Relaxed structures from a DFT study of a single Cu adatom on W(110)

They can include metastable forms and reference structures, such as a clean host or a free molecule. Learned potentials proposed many of the starting structures, and made any amorphous part.

A clean slab (W64), relaxed in r2SCAN+rVV10 with the first 32 atoms held:
64
Lattice="10.9521 0 0 -3.6507 10.3257 0 0 0 22.2" pbc="T T F"
W 0 0 2
W 2.738 0 2
W 5.476 0 2
W 8.214 0 2
W -0.913 2.581 2
W 1.825 2.581 2
W 4.563 2.581 2
W 7.301 2.581 2
W -1.825 5.163 2
W 0.913 5.163 2
W 3.651 5.163 2
W 6.389 5.163 2
W -2.738 7.744 2
W 0 7.744 2
W 2.738 7.744 2
W 5.476 7.744 2
W 0.913 1.291 4.236
W 3.651 1.291 4.236
W 6.389 1.291 4.236
W 9.127 1.291 4.236
W 0 3.872 4.236
W 2.738 3.872 4.236
W 5.476 3.872 4.236
W 8.214 3.872 4.236
W -0.913 6.454 4.236
W 1.825 6.454 4.236
W 4.563 6.454 4.236
W 7.301 6.454 4.236
W -1.825 9.035 4.236
W 0.913 9.035 4.236
W 3.651 9.035 4.236
W 6.389 9.035 4.236
W 0 0 6.48
W 2.738 0 6.48
W 5.476 0 6.48
W 8.214 0 6.48
W -0.913 2.581 6.48
W 1.825 2.581 6.48
W 4.563 2.581 6.48
W 7.301 2.581 6.48
W -1.825 5.163 6.48
W 0.913 5.163 6.48
W 3.651 5.163 6.48
W 6.389 5.163 6.48
W -2.738 7.744 6.48
W 0 7.744 6.48
W 2.738 7.744 6.48
W 5.476 7.744 6.48
W 0.913 1.291 8.641
W 3.651 1.291 8.641
W 6.389 1.291 8.641
W 9.127 1.291 8.641
W 0 3.872 8.641
W 2.738 3.872 8.641
W 5.476 3.872 8.641
W 8.214 3.872 8.641
W -0.913 6.454 8.641
W 1.825 6.454 8.641
W 4.563 6.454 8.641
W 7.301 6.454 8.641
W -1.825 9.035 8.641
W 0.913 9.035 8.641
W 3.651 9.035 8.641
W 6.389 9.035 8.641

A clean slab (W64), relaxed in PBEsol with the first 32 atoms held:
64
Lattice="10.9275 0 0 -3.6425 10.3025 0 0 0 22.1501" pbc="T T F"
W 0 0 1.995
W 2.732 0 1.995
W 5.464 0 1.995
W 8.196 0 1.995
W -0.911 2.576 1.995
W 1.821 2.576 1.995
W 4.553 2.576 1.995
W 7.285 2.576 1.995
W -1.821 5.151 1.995
W 0.911 5.151 1.995
W 3.642 5.151 1.995
W 6.374 5.151 1.995
W -2.732 7.727 1.995
W 0 7.727 1.995
W 2.732 7.727 1.995
W 5.464 7.727 1.995
W 0.911 1.288 4.226
W 3.643 1.288 4.226
W 6.374 1.288 4.226
W 9.106 1.288 4.226
W 0 3.863 4.226
W 2.732 3.863 4.226
W 5.464 3.863 4.226
W 8.196 3.863 4.226
W -0.911 6.439 4.226
W 1.821 6.439 4.226
W 4.553 6.439 4.226
W 7.285 6.439 4.226
W -1.821 9.015 4.226
W 0.911 9.015 4.226
W 3.643 9.015 4.226
W 6.374 9.015 4.226
W 0 0 6.46
W 2.732 0 6.46
W 5.464 0 6.46
W 8.196 0 6.46
W -0.911 2.576 6.46
W 1.821 2.576 6.46
W 4.553 2.576 6.46
W 7.285 2.576 6.46
W -1.821 5.151 6.46
W 0.911 5.151 6.46
W 3.642 5.151 6.46
W 6.374 5.151 6.46
W -2.732 7.727 6.46
W 0 7.727 6.46
W 2.732 7.727 6.46
W 5.464 7.727 6.46
W 0.911 1.288 8.615
W 3.643 1.288 8.615
W 6.374 1.288 8.615
W 9.106 1.288 8.615
W 0 3.863 8.615
W 2.732 3.863 8.615
W 5.464 3.863 8.615
W 8.196 3.863 8.615
W -0.911 6.439 8.615
W 1.821 6.439 8.615
W 4.553 6.439 8.615
W 7.285 6.439 8.615
W -1.821 9.015 8.615
W 0.911 9.015 8.615
W 3.643 9.015 8.615
W 6.374 9.015 8.615

A clean slab (W64), relaxed in RPBE with the first 32 atoms held:
64
Lattice="11.0765 0 0 -3.6922 10.443 0 0 0 22.4522" pbc="T T F"
W 0 0 2.023
W 2.769 0 2.023
W 5.538 0 2.023
W 8.307 0 2.023
W -0.923 2.611 2.023
W 1.846 2.611 2.023
W 4.615 2.611 2.023
W 7.384 2.611 2.023
W -1.846 5.222 2.023
W 0.923 5.222 2.023
W 3.692 5.222 2.023
W 6.461 5.222 2.023
W -2.769 7.832 2.023
W 0 7.832 2.023
W 2.769 7.832 2.023
W 5.538 7.832 2.023
W 0.923 1.305 4.284
W 3.692 1.305 4.284
W 6.461 1.305 4.284
W 9.23 1.305 4.284
W 0 3.916 4.284
W 2.769 3.916 4.284
W 5.538 3.916 4.284
W 8.307 3.916 4.284
W -0.923 6.527 4.284
W 1.846 6.527 4.284
W 4.615 6.527 4.284
W 7.384 6.527 4.284
W -1.846 9.138 4.284
W 0.923 9.138 4.284
W 3.692 9.138 4.284
W 6.461 9.138 4.284
W 0 0 6.552
W 2.769 0 6.552
W 5.538 0 6.552
W 8.307 0 6.552
W -0.923 2.611 6.552
W 1.846 2.611 6.552
W 4.615 2.611 6.552
W 7.384 2.611 6.552
W -1.846 5.222 6.552
W 0.923 5.222 6.552
W 3.692 5.222 6.552
W 6.461 5.222 6.552
W -2.769 7.832 6.552
W 0 7.832 6.552
W 2.769 7.832 6.552
W 5.538 7.832 6.552
W 0.923 1.305 8.733
W 3.692 1.305 8.733
W 6.461 1.305 8.733
W 9.23 1.305 8.733
W 0 3.916 8.733
W 2.769 3.916 8.733
W 5.538 3.916 8.733
W 8.307 3.916 8.733
W -0.923 6.527 8.733
W 1.846 6.527 8.733
W 4.615 6.527 8.733
W 7.384 6.527 8.733
W -1.846 9.138 8.733
W 0.923 9.138 8.733
W 3.692 9.138 8.733
W 6.461 9.138 8.733
